Relaxed crystal structures

Cs2LiPO4 (Pnma), relaxed in r2SCAN:
{"group": "Pnma", "cell": {"a": 12.147, "b": 5.856, "c": 8.114}, "sites": [["Cs", "4c", 0.4189, 0.25, 0.599], ["Cs", "4c", 0.1035, 0.25, 0.4693], ["Li", "4c", 0.2929, 0.25, 0.1967], ["P", "4c", 0.2133, 0.25, 0.9112], ["O", "4c", 0.3375, 0.25, 0.9594], ["O", "4c", 0.1482, 0.25, 0.0755], ["O", "8d", 0.1852, 0.4659, 0.8097]]}

CsRbLiPO4 (Pnma), relaxed in r2SCAN:
{"group": "Pnma", "cell": {"a": 11.641, "b": 5.785, "c": 8.225}, "sites": [["Cs", "4c", 0.423, 0.25, 0.6132], ["Rb", "4c", 0.1121, 0.25, 0.4946], ["Li", "4c", 0.2936, 0.25, 0.2132], ["P", "4c", 0.2212, 0.25, 0.9281], ["O", "4c", 0.3503, 0.25, 0.98], ["O", "4c", 0.15, 0.25, 0.0867], ["O", "8d", 0.1936, 0.4676, 0.8267]]}

CsRbLiPO4 (Pnma), relaxed in r2SCAN:
{"group": "Pnma", "cell": {"a": 11.701, "b": 5.753, "c": 7.957}, "sites": [["Rb", "4c", 0.4035, 0.25, 0.5557], ["Cs", "4c", 0.0845, 0.25, 0.4115], ["Li", "4c", 0.2931, 0.25, 0.1459], ["P", "4c", 0.2016, 0.25, 0.8608], ["O", "4c", 0.3316, 0.25, 0.902], ["O", "4c", 0.1394, 0.25, 0.0333], ["O", "8d", 0.1692, 0.4699, 0.76]]}

CsKCuPO4 (P212121), relaxed in r2SCAN:
{"group": "P2_12_12_1", "cell": {"a": 11.584, "b": 5.697, "c": 8.274}, "sites": [["K", "4a", 0.4149, 0.2485, 0.7907], ["Cs", "4a", 0.075, 0.2359, 0.6502], ["Cu", "4a", 0.2767, 0.3426, 0.4036], ["P", "4a", 0.1859, 0.2312, 0.0937], ["O", "4a", 0.3168, 0.2397, 0.0756], ["O", "4a", 0.1542, 0.224, 0.2795], ["O", "4a", 0.1283, 0.4631, 0.0268], ["O", "4a", 0.1274, 1.0199, 0.0139]]}

CsKCuPO4 (P21/c), relaxed in r2SCAN:
{"group": "P2_1/n", "cell": {"a": 5.536, "b": 12.611, "c": 8.295, "beta": 97}, "sites": [["K", "4e", 0.2247, 0.3918, 0.5046], ["Cs", "4e", 0.2405, 0.0913, 0.3722], ["Cu", "4e", 0.292, 0.2642, 0.0865], ["P", "4e", 0.2069, 0.1341, 0.7845], ["O", "4e", 0.3324, 0.2299, 0.7203], ["O", "4e", 0.2036, 0.1421, -0.0253], ["O", "4e", 0.3246, 0.0281, 0.7511], ["O", "4e", -0.0699, 0.1282, 0.7119]]}

CsKAgPO4 (Pnma), relaxed in r2SCAN:
{"group": "Pnma", "cell": {"a": 12.562, "b": 5.667, "c": 8.094}, "sites": [["Cs", "4c", 0.0911, 0.25, 0.1207], ["K", "4c", 0.4092, 0.25, 0.9656], ["Ag", "4c", 0.2974, 0.25, 0.3851], ["P", "4c", 0.1542, 0.25, 0.6805], ["O", "4c", 0.1302, 0.25, 0.4907], ["O", "4c", 0.2755, 0.25, 0.7074], ["O", "8d", 0.1002, 0.0284, 0.7558]]}

Cs3KLi2(PO4)2 (P21/m), relaxed in r2SCAN:
{"group": "P2_1/m", "cell": {"a": 11.799, "b": 5.797, "c": 8.209, "beta": 91}, "sites": [["Cs", "2e", 0.4225, 0.25, 0.6139], ["Cs", "2e", 0.1063, 0.25, 0.4768], ["Cs", "2e", 0.0798, 0.75, 0.1033], ["K", "2e", 0.3822, 0.75, 0.0093], ["Li", "2e", 0.3021, 0.25, 0.2087], ["Li", "2e", 0.2176, 0.75, 0.7069], ["P", "2e", 0.2268, 0.25, 0.9243], ["P", "2e", 0.2872, 0.75, 0.4195], ["O", "2e", 0.3544, 0.25, 0.9792], ["O", "2e", 0.1559, 0.25, 0.0812], ["O", "4f", 0.1998, 0.4688, 0.8232], ["O", "2e", 0.1602, 0.75, 0.4688], ["O", "2e", 0.3569, 0.75, 0.5803], ["O", "4f", 0.3145, 0.5343, 0.3172]]}

Cs3KLi2(PO4)2 (P21/m), relaxed in r2SCAN:
{"group": "P2_1/m", "cell": {"a": 11.882, "b": 5.762, "c": 7.968, "beta": 86.09}, "sites": [["K", "2e", 0.4033, 0.25, 0.5505], ["Cs", "2e", 0.1027, 0.25, 0.4411], ["Cs", "2e", 0.0868, 0.75, 0.082], ["Cs", "2e", 0.4211, 0.75, 0.9088], ["Li", "2e", 0.3027, 0.25, 0.1509], ["Li", "2e", 0.2167, 0.75, 0.6621], ["P", "2e", 0.2157, 0.25, 0.8728], ["P", "2e", 0.308, 0.75, 0.3693], ["O", "2e", 0.3438, 0.25, 0.8994], ["O", "2e", 0.1543, 0.25, 0.0511], ["O", "4f", 0.1829, 0.468, 0.7744], ["O", "2e", 0.1797, 0.75, 0.4262], ["O", "2e", 0.3718, 0.75, 0.5332], ["O", "4f", 0.3379, 0.5285, 0.2663]]}

Cs3KLi2(PO4)2 (P-4), relaxed in r2SCAN:
{"group": "P-4", "cell": {"a": 5.65, "c": 7.978}, "sites": [["Li", "1a", 0, 0, 0], ["Li", "1d", 0.5, 0.5, 0.5], ["P", "2g", 0, 0.5, 0.2562], ["K", "1b", 0, 0, 0.5], ["Cs", "1c", 0.5, 0.5, 0], ["Cs", "2g", 0, 0.5, 0.7342], ["O", "4h", 0.0371, 0.2781, 0.1455], ["O", "4h", 0.5405, 0.781, 0.6311]]}

Cs3KLi2(PO4)2 (P1), relaxed in r2SCAN:
{"group": "P1", "cell": {"a": 5.668, "b": 5.666, "c": 7.948, "alpha": 89.74, "beta": 90.38, "gamma": 89.46}, "sites": [["Li", "1a", 0.961, 0.039, 0], ["Li", "1a", 0.4745, 0.4991, 0.5002], ["P", "1a", -0.0252, 0.5328, 0.2523], ["P", "1a", 0.462, 1.0053, 0.7464], ["K", "1a", -0.0249, 0.0759, 0.4981], ["Cs", "1a", 0.4654, 0.4907, -0.001], ["Cs", "1a", -0.0369, 0.5642, 0.7332], ["Cs", "1a", 0.4783, 0.9887, 0.2715], ["O", "1a", 0.1925, 0.4781, 0.3653], ["O", "1a", 0.75, 0.5128, 0.3602], ["O", "1a", -0.0072, 0.7862, 0.1792], ["O", "1a", 0.9649, 0.3495, 0.1086], ["O", "1a", 0.6512, -0.013, 0.8873], ["O", "1a", 0.2134, 1.043, 0.8234], ["O", "1a", 0.5206, 0.2148, 0.6289], ["O", "1a", 0.4612, 0.7751, 0.6423]]}
